Relaxed point defects in Zr3InNi12 (P-4m2)

Each is one defect in a periodic cell, named by the atoms that it adds and removes. Nearby atoms may have rearranged, and its site needn't be the most stable one. Unless it was free, the lattice is the bulk crystal's, which may come from another functional.

One interstitial C atom (CIn3Ni36Zr9, net moment 2.1 μB), relaxed in r2SCAN with the lattice free:
49
Lattice="-0.0304 -0.0017 6.8703 9.5285 -0.0008 -0.043 -0.0009 9.5305 -0.0023" pbc="T T T"
In 4.789 4.77 -0.013
Ni 8.57 7.163 0.479
Ni 3.572 2.371 0.828
Ni 8.345 2.359 0.83
Ni 3.714 7.155 0.792
Ni 1.2 2.353 0.857
Ni 5.961 2.377 0.86
Ni 1.348 7.193 0.921
Ni 6.199 7.148 1.058
Zr 2.436 0.009 1.892
Zr 7.101 0.067 1.926
Zr 7.128 4.694 1.903
Zr 2.403 4.754 1.868
C 7.882 7.12 2.128
Ni 0.009 3.548 2.549
Ni 4.742 3.555 2.546
Ni 9.439 5.954 2.474
Ni 9.407 8.335 2.473
Ni 0.012 1.183 2.55
Ni 4.748 1.218 2.564
Ni 4.737 5.962 2.564
Ni 4.736 8.327 2.577
Ni 2.365 2.383 3.403
Ni 7.1 2.378 3.444
Ni 2.381 7.152 3.361
Ni 7.058 7.177 3.716
Ni 1.206 4.791 4.242
Ni 3.533 0.01 4.294
Ni 5.941 0.024 4.294
Ni 8.324 0.03 4.306
Ni 5.938 4.737 4.273
Ni 8.306 4.738 4.276
Ni 3.539 4.756 4.282
Ni 1.179 9.488 4.265
Zr -0.008 2.432 4.921
Zr 0.092 7.105 4.896
Zr 4.725 2.394 4.964
Zr 4.665 7.135 4.971
Ni 7.075 5.962 5.935
Ni 2.312 1.189 5.966
Ni 7.146 1.198 5.988
Ni 2.34 3.564 5.965
Ni 7.123 3.573 5.987
Ni 2.367 5.95 5.997
Ni 2.354 8.343 5.992
Ni 7.098 8.35 5.957
Zr -0.008 0.028 6.836
In 4.76 9.524 6.841
In -0.016 4.742 6.855
